Relaxed structures: MgIr2O6

The Mg and Ir atoms of MgIr2O6 were arranged in different patterns on the sites that they share. All patterns used one cell of 18 atoms with 6 of these sites, and the atoms and the lattice relaxed.

MgIr2O6 (P42/mnm), relaxed in PBEsol (VASP):
{"group": "P4_2/mnm", "cell": {"a": 4.525, "c": 9.297}, "sites": [["Ir", "4e", 0, 0, 0.3311], ["Mg", "2a", 0, 0, 0], ["O", "4f", 0.186, 0.814, 0.5], ["O", "8j", 0.1988, 0.8012, 0.1693]]}

MgIr2O6 (P42/mnm), relaxed in N12 (VASP):
{"group": "P4_2/mnm", "cell": {"a": 4.504, "c": 9.232}, "sites": [["Ir", "4e", 0, 0, 0.3313], ["Mg", "2a", 0, 0, 0], ["O", "4f", 0.1863, 0.8137, 0.5], ["O", "8j", 0.199, 0.801, 0.1693]]}

MgIr2O6 (P-421m), relaxed in PBEsol (VASP):
{"group": "P-42_1m", "cell": {"a": 4.526, "c": 9.394}, "sites": [["Ir", "2c", 0, 0.5, 0.0853], ["Ir", "2c", 0, 0.5, 0.7486], ["Mg", "2c", 0, 0.5, 0.422], ["O", "4e", 0.1927, 0.6927, 0.9187], ["O", "4e", 0.193, 0.693, 0.5964], ["O", "4e", 0.2018, 0.7018, 0.2424]]}

MgIr2O6 (P-421m), relaxed in N12 (VASP):
{"group": "P-42_1m", "cell": {"a": 4.507, "c": 9.322}, "sites": [["Ir", "2c", 0, 0.5, 0.0853], ["Ir", "2c", 0, 0.5, 0.7475], ["Mg", "2c", 0, 0.5, 0.4216], ["O", "4e", 0.1929, 0.6929, 0.5951], ["O", "4e", 0.1931, 0.6931, 0.9185], ["O", "4e", 0.2024, 0.7024, 0.2425]]}

MgIr2O6 (Cmmm), relaxed in PBEsol (VASP):
{"group": "Cmmm", "cell": {"a": 6.353, "b": 6.449, "c": 9.374}, "sites": [["Ir", "2a", 0, 0, 0], ["Ir", "2c", 0, 0.5, 0.5], ["Ir", "4k", 0, 0, 0.3325], ["Mg", "4l", 0, 0.5, 0.1637], ["O", "4g", 0.208, 0.5, 0], ["O", "4j", 0, 0.1915, 0.5], ["O", "8n", 0, 0.1859, 0.1674], ["O", "8o", 0.1976, 0.5, 0.3382]]}

MgIr2O6 (Cmmm), relaxed in N12 (VASP):
{"group": "Cmmm", "cell": {"a": 6.323, "b": 6.425, "c": 9.308}, "sites": [["Ir", "2a", 0, 0, 0], ["Ir", "2c", 0, 0.5, 0.5], ["Ir", "4k", 0, 0, 0.3323], ["Mg", "4l", 0, 0.5, 0.1636], ["O", "4g", 0.2081, 0.5, 0], ["O", "4j", 0, 0.1919, 0.5], ["O", "8n", 0, 0.1861, 0.1673], ["O", "8o", 0.1979, 0.5, 0.3381]]}
